Relaxed structures: Al0.1875Ga0.8125N/In0.125Al0.75Ga0.125N on Al0.1875Ga0.8125N(0001)

Each layer is strained to the substrate's lattice, and an alloy is one quasirandom cell.

Bulk In0.125Al0.75Ga0.125N, strained in its (0001) plane (12 Al, 2 Ga, 2 In and 16 N atoms), relaxed in r2SCAN+rVV10:
32
Lattice="6.334 0 0 -3.167 5.4854 0 0 0 10.198" pbc="T T T"
N 4.642 0.831 0.529
N 1.687 0.832 0.59
N 3.166 3.685 0.611
N -0.002 3.801 0.577
Al -1.591 4.579 1.215
Al 1.588 4.587 1.201
In -0.011 1.819 1.253
Ga 3.173 1.823 1.27
N -1.707 4.651 3.118
N 1.71 4.656 3.106
N 3.17 1.827 3.275
N 0 1.689 3.367
Al 3.166 3.682 3.797
Al 1.587 0.893 3.866
Al 4.749 0.893 3.869
In 0.005 3.703 3.867
N 3.165 3.664 5.727
N 1.591 0.894 5.786
N 4.743 0.89 5.782
N 0.003 3.656 5.986
Al 3.17 1.833 6.341
Al -0.002 1.802 6.398
Al -1.604 4.565 6.407
Al 1.605 4.567 6.416
N 3.203 1.865 8.237
N -0.035 1.837 8.307
N -1.606 4.528 8.286
N 1.604 4.568 8.303
Ga 1.607 0.91 8.864
Al 4.728 0.907 8.858
Al -0.001 3.676 8.861
Al 3.166 3.652 8.9

A superlattice of the two layers (23 Al, 21 Ga, 4 In and 48 N atoms), relaxed in r2SCAN:
96
Lattice="6.334 0 0 -3.167 5.4854 0 0 0 30.7365" pbc="T T T"
N 3.165 3.613 0.592
N 1.595 0.928 0.659
N 4.738 0.927 0.663
N 0 3.612 0.859
Al 0 1.786 1.285
Al 3.166 1.823 1.259
Ga -1.613 4.565 1.328
Ga 1.611 4.564 1.331
N 0 1.796 3.176
N 3.166 1.865 3.17
N -1.632 4.541 3.27
N 1.63 4.542 3.272
Ga 1.588 0.912 3.84
Ga 4.745 0.912 3.839
Ga -0.001 3.631 3.829
Al 3.167 3.633 3.86
N 1.586 0.909 5.789
N 4.747 0.91 5.789
N 0 3.643 5.786
N 3.167 3.64 5.75
Ga 0 1.819 6.424
Ga 3.167 1.822 6.426
Ga -1.587 4.56 6.409
Ga 1.586 4.56 6.409
N 0 1.821 8.374
N 3.167 1.821 8.373
N -1.584 4.57 8.369
N 1.583 4.57 8.369
Ga 1.583 0.912 9.018
Ga 4.751 0.912 9.018
Ga 0 3.651 9.005
Ga 3.167 3.652 8.999
N 3.167 3.617 10.941
N 1.583 0.954 10.985
N 4.752 0.954 10.985
N 0 3.617 10.959
Al 0 1.83 11.572
Al 3.167 1.835 11.557
Ga -1.589 4.565 11.567
Ga 1.589 4.565 11.567
N 3.167 1.889 13.447
N 0 1.842 13.474
N -1.623 4.55 13.514
N 1.624 4.55 13.514
Ga 1.606 0.92 14.086
Ga 4.729 0.92 14.086
Ga 0 3.682 14.133
Al 3.168 3.655 14.128
N 1.688 0.838 16.014
N 4.647 0.839 16.014
N 3.168 3.695 16.043
N 0 3.809 16.093
In 0.001 1.817 16.72
Ga 3.167 1.835 16.718
Al -1.599 4.594 16.67
Al 1.6 4.594 16.668
N -1.713 4.667 18.567
N 1.716 4.666 18.563
N 3.168 1.837 18.721
N 0.001 1.701 18.827
Al 1.587 0.905 19.323
Al 4.75 0.904 19.319
In 0.003 3.718 19.311
Al 3.167 3.691 19.253
N 1.593 0.901 21.232
N 4.743 0.898 21.226
N 3.166 3.671 21.174
N 0.003 3.664 21.425
Al -0.002 1.81 21.84
Al 3.171 1.84 21.788
Al -1.603 4.571 21.852
Al 1.605 4.574 21.858
N -0.036 1.844 23.742
N 3.204 1.871 23.677
N -1.606 4.533 23.724
N 1.604 4.573 23.738
Ga 1.607 0.916 24.301
Al 4.729 0.911 24.293
Al -0.001 3.682 24.299
Al 3.166 3.658 24.338
N 1.686 0.834 26.218
N 4.643 0.832 26.156
N 3.165 3.689 26.241
N -0.002 3.805 26.206
Al -1.591 4.583 26.844
Al 1.587 4.591 26.832
In -0.012 1.822 26.881
Ga 3.174 1.825 26.894
N -1.708 4.652 28.742
N 1.708 4.657 28.734
N 3.17 1.824 28.885
N -0.001 1.687 28.986
Al 3.166 3.675 29.41
Al 1.588 0.896 29.483
Al 4.746 0.896 29.489
In 0.003 3.702 29.492

A superlattice of the two layers (23 Al, 22 Ga, 3 In and 48 N atoms), relaxed in r2SCAN:
96
Lattice="6.334 0 0 -3.167 5.4854 0 0 0 30.7365" pbc="T T T"
N -0.001 1.801 0.614
N 3.166 1.864 0.611
N -1.634 4.543 0.652
N 1.632 4.543 0.653
Ga -0.001 3.641 1.243
Ga 1.587 0.906 1.266
Ga 4.746 0.906 1.266
Al 3.166 3.642 1.275
N 1.586 0.905 3.217
N 4.748 0.906 3.217
N 0 3.646 3.207
N 3.167 3.643 3.17
Ga 0 1.819 3.848
Ga 3.167 1.823 3.849
Ga -1.587 4.558 3.841
Ga 1.587 4.558 3.841
N 0.001 1.818 5.804
N 3.168 1.82 5.802
N -1.584 4.565 5.803
N 1.585 4.565 5.803
Ga 1.585 0.908 6.45
Ga 4.751 0.908 6.45
Ga 0.001 3.648 6.441
Ga 3.168 3.648 6.443
N 1.586 0.947 8.419
N 4.751 0.946 8.419
N 0.001 3.613 8.399
N 3.168 3.612 8.394
Al 0.001 1.822 9.002
Al 3.169 1.824 9.004
Ga -1.583 4.563 9.017
Ga 1.586 4.563 9.017
N 0.002 1.828 10.895
N 3.169 1.868 10.9
N -1.614 4.548 10.974
N 1.618 4.547 10.974
Ga 1.592 0.922 11.552
Ga 4.746 0.922 11.552
Ga 0.002 3.647 11.584
Al 3.169 3.642 11.559
N 1.596 0.924 13.502
N 4.742 0.924 13.502
N 3.169 3.642 13.454
N 0.002 3.654 13.554
Ga -1.607 4.582 14.134
Ga 1.611 4.582 14.132
Ga 0.002 1.805 14.15
Ga 3.169 1.835 14.176
N 0.002 1.685 16.093
N -1.712 4.652 16.081
N 1.717 4.652 16.077
N 3.169 1.834 16.169
Al 1.574 0.913 16.738
Al 4.764 0.912 16.734
In 0.003 3.666 16.741
Al 3.168 3.676 16.729
N 3.166 3.672 18.637
N 1.579 0.92 18.659
N 4.758 0.918 18.651
N 0.003 3.665 18.863
Al 3.171 1.844 19.226
Al -0.002 1.822 19.303
Al -1.602 4.583 19.286
Al 1.604 4.586 19.292
N 3.203 1.872 21.121
N -0.036 1.851 21.2
N -1.604 4.544 21.165
N 1.601 4.584 21.18
Al 4.727 0.918 21.748
Al -0.001 3.692 21.75
Ga 1.608 0.922 21.756
Al 3.165 3.665 21.778
N 4.641 0.84 23.615
N 1.684 0.842 23.678
N 3.164 3.695 23.688
N -0.004 3.812 23.66
In -0.015 1.83 24.343
Al -1.594 4.588 24.3
Al 1.587 4.596 24.287
Ga 3.171 1.834 24.358
N -1.711 4.653 26.2
N 1.71 4.658 26.191
N 3.169 1.831 26.358
N -0.003 1.694 26.456
Al 1.587 0.894 26.95
Al 3.165 3.684 26.889
Al 4.745 0.895 26.955
In 0.002 3.71 26.957
N 3.165 3.659 28.821
N 1.595 0.887 28.863
N 4.737 0.886 28.866
N -0.001 3.654 29.071
Al 3.165 1.824 29.441
Al -0.001 1.793 29.462
Al -1.605 4.565 29.504
Al 1.602 4.564 29.506
